Relaxed surfaces of Na2IrO3 (C2/m)

Miller indices refer to the conventional cell with roughly a = 5.5 Å, b = 9.5 Å, c = 5.5 Å, beta = 109.7°. A slab's termination, or an adsorbate's site, needn't be the most stable one. Unless it was free, the lattice is the bulk crystal's, which may come from another functional.

A (001) slab (8 Ir, 16 Na and 24 O atoms), relaxed in r2SCAN:
48
Lattice="5.4631 0 0 -0.0165 9.4718 0 0 0 25.2672" pbc="T T F"
Na 3.788 0.17 7.648
Na 1.215 4.557 7.671
Na 0.877 7.969 7.678
O 1.749 6.406 8.922
O 4.472 7.7 8.914
O 2.018 9.411 8.933
O 4.436 1.75 8.999
O 1.71 2.889 9.005
O 4.855 4.688 8.954
Ir 2.736 1.54 10.037
Ir 0.013 3.098 10.033
Na 2.815 4.687 9.959
Ir 0.012 6.258 10.003
Ir 2.764 7.832 10.006
Na 0.029 9.455 10.045
O 0.993 1.682 11.133
O 3.729 2.962 11.127
O 0.757 4.684 11.093
O 3.776 6.424 11.088
O 1.024 7.684 11.083
O 3.461 9.416 11.072
Na 4.586 1.517 12.633
Na 1.905 3.137 12.632
Na 4.521 4.644 12.631
Na 1.846 6.252 12.634
Na 4.634 7.861 12.636
Na 1.787 9.368 12.635
O 5.443 0.071 14.14
O 2.715 1.351 14.134
O 0.231 3.089 14.195
O 2.668 4.821 14.184
O 5.379 6.081 14.179
O 2.936 7.821 14.174
Ir 0.973 1.493 15.23
Na 3.663 3.05 15.222
Ir 3.679 9.407 15.234
Ir 0.928 4.672 15.261
Ir 3.68 6.246 15.264
Na 0.877 7.817 15.308
O 1.999 0.144 16.262
O 4.736 1.283 16.268
O 1.674 3.094 16.334
O 1.943 6.099 16.345
O 4.3 7.816 16.313
O 4.683 4.805 16.353
Na 5.383 2.863 17.619
Na 2.815 4.536 17.589
Na 2.477 7.947 17.596

A (001) slab with H added as an adsorbate (1 H, 16 Ir, 32 Na and 48 O atoms, net moment 0.9 μB), relaxed in r2SCAN with the first 54 atoms held:
97
Lattice="5.4466 9.4718 0 -10.9262 0 0 0 0 25.2672" pbc="T T F"
Na -7.138 0.17 6.398
Na -1.675 0.17 6.398
Na -4.248 4.557 6.421
Na 1.215 4.557 6.421
Na -4.586 7.969 6.428
Na 0.877 7.969 6.428
O -6.491 1.75 7.749
O -1.028 1.75 7.749
O -6.071 4.688 7.704
O -0.608 4.688 7.704
O -3.714 6.406 7.672
O 1.749 6.406 7.672
O -6.454 7.7 7.664
O -0.991 7.7 7.664
O -3.445 9.411 7.683
O 2.018 9.411 7.683
O -9.216 2.889 7.755
O -3.753 2.889 7.755
Na -8.111 4.687 8.709
Na -2.648 4.687 8.709
Ir -8.19 1.54 8.787
Ir -2.727 1.54 8.787
Ir -5.45 3.098 8.783
Ir 0.013 3.098 8.783
Ir -5.451 6.258 8.753
Ir 0.012 6.258 8.753
Ir -2.7 7.832 8.756
Ir 2.764 7.832 8.756
Na -5.434 9.455 8.795
Na 0.029 9.455 8.795
O -4.707 4.684 9.843
O 0.757 4.684 9.843
O -7.15 6.424 9.838
O -1.687 6.424 9.838
O -4.44 7.684 9.833
O 1.024 7.684 9.833
O -2.002 9.416 9.822
O 3.461 9.416 9.822
O -9.933 1.682 9.883
O -4.47 1.682 9.883
O -7.198 2.962 9.877
O -1.734 2.962 9.877
Na -6.34 1.517 11.383
Na -0.877 1.517 11.383
Na -9.021 3.137 11.382
Na -3.558 3.137 11.382
Na -6.405 4.644 11.381
Na -0.942 4.644 11.381
Na -3.617 6.252 11.384
Na 1.846 6.252 11.384
Na -6.292 7.861 11.386
Na -0.829 7.861 11.386
Na -3.676 9.368 11.385
Na 1.787 9.368 11.385
O -8.228 1.382 12.834
O -0.02 0.036 12.896
O -5.475 0.07 12.871
O -2.731 1.345 12.907
O -5.245 3.073 12.947
O 0.191 3.121 12.88
O -2.793 4.804 12.932
O 2.663 4.81 12.93
O -0.093 6.136 12.906
O -2.577 7.826 12.9
O 2.933 7.814 12.938
O -5.534 6.076 12.952
Ir -9.97 1.525 13.913
Ir -1.794 9.414 13.915
Ir -4.474 1.485 13.981
Na -7.276 3.042 13.988
Ir -4.541 4.658 14.017
Ir 0.899 4.69 13.98
Ir -7.252 6.23 14.017
Ir -1.818 6.271 13.996
Ir 3.694 9.391 13.998
Na -1.761 3.03 14.063
Na 0.875 7.817 14.069
Na -4.522 7.831 14.29
O -3.453 0.134 15.032
O -8.899 0.224 15.031
O -6.183 1.266 15.018
O -0.68 1.26 15.038
O 1.568 3.102 15.018
O -0.776 4.902 15.031
O -1.203 7.866 15.042
O -3.82 3.076 15.108
O -6.261 4.805 15.108
O -3.494 5.991 15.07
O 1.948 6.057 15.104
O 4.296 7.798 15.075
Na -2.505 4.476 16.328
Na 2.498 7.903 16.336
Na -5.656 2.914 16.4
Na -8.199 4.384 16.399
Na -7.21 0.043 16.616
Na -9.908 1.598 16.613
H -7.705 2.304 17.652

A (001) slab with H added as an adsorbate (1 H, 16 Ir, 32 Na and 48 O atoms, net moment 1 μB), relaxed in r2SCAN with the first 54 atoms held:
97
Lattice="5.4466 9.4718 0 -10.9262 0 0 0 0 25.2672" pbc="T T F"
Na -7.138 0.17 6.398
Na -1.675 0.17 6.398
Na -4.248 4.557 6.421
Na 1.215 4.557 6.421
Na -4.586 7.969 6.428
Na 0.877 7.969 6.428
O -6.491 1.75 7.749
O -1.028 1.75 7.749
O -6.071 4.688 7.704
O -0.608 4.688 7.704
O -3.714 6.406 7.672
O 1.749 6.406 7.672
O -6.454 7.7 7.664
O -0.991 7.7 7.664
O -3.445 9.411 7.683
O 2.018 9.411 7.683
O -9.216 2.889 7.755
O -3.753 2.889 7.755
Na -8.111 4.687 8.709
Na -2.648 4.687 8.709
Ir -8.19 1.54 8.787
Ir -2.727 1.54 8.787
Ir -5.45 3.098 8.783
Ir 0.013 3.098 8.783
Ir -5.451 6.258 8.753
Ir 0.012 6.258 8.753
Ir -2.7 7.832 8.756
Ir 2.764 7.832 8.756
Na -5.434 9.455 8.795
Na 0.029 9.455 8.795
O -4.707 4.684 9.843
O 0.757 4.684 9.843
O -7.15 6.424 9.838
O -1.687 6.424 9.838
O -4.44 7.684 9.833
O 1.024 7.684 9.833
O -2.002 9.416 9.822
O 3.461 9.416 9.822
O -9.933 1.682 9.883
O -4.47 1.682 9.883
O -7.198 2.962 9.877
O -1.734 2.962 9.877
Na -6.34 1.517 11.383
Na -0.877 1.517 11.383
Na -9.021 3.137 11.382
Na -3.558 3.137 11.382
Na -6.405 4.644 11.381
Na -0.942 4.644 11.381
Na -3.617 6.252 11.384
Na 1.846 6.252 11.384
Na -6.292 7.861 11.386
Na -0.829 7.861 11.386
Na -3.676 9.368 11.385
Na 1.787 9.368 11.385
O -5.491 0.075 12.88
O -0.019 0.082 12.934
O -8.222 1.347 12.884
O -2.75 1.375 12.871
O -5.227 3.088 12.943
O -2.789 4.817 12.926
O 2.68 4.818 12.923
O -5.537 6.085 12.935
O -0.083 6.076 12.92
O -2.537 7.825 12.927
O 2.934 7.818 12.906
O 0.223 3.093 12.952
Ir -9.91 1.488 13.996
Ir -4.491 1.488 13.974
Na -1.795 3.043 13.98
Na -7.247 3.052 13.962
Ir -4.524 4.666 14.009
Ir 0.934 4.671 14.004
Ir -7.237 6.243 14.017
Ir -1.781 6.246 14.002
Na 0.873 7.808 14.026
Ir -1.783 9.405 13.991
Ir 3.657 9.365 13.964
Na -4.583 7.807 14.072
O -3.486 0.114 14.985
O -6.193 1.275 15.018
O -8.928 0.129 15.055
O -3.785 3.081 15.082
O 1.723 3.098 15.076
O -6.226 4.804 15.102
O -0.779 4.815 15.091
O -3.508 6.096 15.092
O 1.942 6.094 15.084
O -1.145 7.812 15.052
O 4.29 7.823 15.099
O -0.737 1.316 15.221
H -0.448 0.64 15.849
Na -2.661 4.527 16.348
Na -8.069 4.552 16.341
Na 2.4 7.912 16.337
Na -5.54 2.847 16.37
Na 0 3.135 16.413
Na -2.928 7.921 16.364

A (001) slab with H added as an adsorbate (1 H, 16 Ir, 32 Na and 48 O atoms, net moment 0.9 μB), relaxed in r2SCAN with the first 54 atoms held:
97
Lattice="5.4466 9.4718 0 -10.9262 0 0 0 0 25.2672" pbc="T T F"
Na -7.138 0.17 6.398
Na -1.675 0.17 6.398
Na -4.248 4.557 6.421
Na 1.215 4.557 6.421
Na -4.586 7.969 6.428
Na 0.877 7.969 6.428
O -6.491 1.75 7.749
O -1.028 1.75 7.749
O -6.071 4.688 7.704
O -0.608 4.688 7.704
O -3.714 6.406 7.672
O 1.749 6.406 7.672
O -6.454 7.7 7.664
O -0.991 7.7 7.664
O -3.445 9.411 7.683
O 2.018 9.411 7.683
O -9.216 2.889 7.755
O -3.753 2.889 7.755
Na -8.111 4.687 8.709
Na -2.648 4.687 8.709
Ir -8.19 1.54 8.787
Ir -2.727 1.54 8.787
Ir -5.45 3.098 8.783
Ir 0.013 3.098 8.783
Ir -5.451 6.258 8.753
Ir 0.012 6.258 8.753
Ir -2.7 7.832 8.756
Ir 2.764 7.832 8.756
Na -5.434 9.455 8.795
Na 0.029 9.455 8.795
O -4.707 4.684 9.843
O 0.757 4.684 9.843
O -7.15 6.424 9.838
O -1.687 6.424 9.838
O -4.44 7.684 9.833
O 1.024 7.684 9.833
O -2.002 9.416 9.822
O 3.461 9.416 9.822
O -9.933 1.682 9.883
O -4.47 1.682 9.883
O -7.198 2.962 9.877
O -1.734 2.962 9.877
Na -6.34 1.517 11.383
Na -0.877 1.517 11.383
Na -9.021 3.137 11.382
Na -3.558 3.137 11.382
Na -6.405 4.644 11.381
Na -0.942 4.644 11.381
Na -3.617 6.252 11.384
Na 1.846 6.252 11.384
Na -6.292 7.861 11.386
Na -0.829 7.861 11.386
Na -3.676 9.368 11.385
Na 1.787 9.368 11.385
O -5.473 0.071 12.926
O -0.025 0.054 12.852
O -8.213 1.367 12.864
O -2.753 1.375 12.888
O 0.188 3.105 12.897
O -2.799 4.82 12.944
O 2.662 4.785 12.904
O -5.549 6.079 12.932
O -0.09 6.123 12.916
O 2.913 7.81 12.895
O -2.559 7.85 12.913
O -5.239 3.085 12.959
Ir -9.97 1.513 13.92
Ir 3.672 9.389 13.94
Ir -4.477 1.498 14.006
Na -7.282 3.052 13.986
Ir -4.542 4.673 14.023
Ir 0.896 4.681 13.974
Ir -7.276 6.24 13.983
Ir -1.805 6.275 14.001
Ir -1.789 9.421 13.982
Na -1.755 3.029 14.062
Na -4.573 7.813 14.053
Na 0.895 7.866 14.301
O -8.939 0.174 15.006
O -3.394 0.191 15.047
O -0.704 1.242 15.036
O -6.193 1.288 15.041
O -0.768 4.905 15.043
O 1.93 6.052 14.989
O 4.287 7.801 15.009
O -3.785 3.108 15.107
O 1.6 3.09 15.072
O -6.275 4.807 15.109
O -3.509 6.063 15.113
O -1.245 7.846 15.078
Na -5.562 2.91 16.335
Na -2.483 4.467 16.315
Na -8.221 4.622 16.342
Na -3.195 7.973 16.464
Na -9.929 1.453 16.626
Na 3.969 9.166 16.702
H -4.936 9.201 17.896
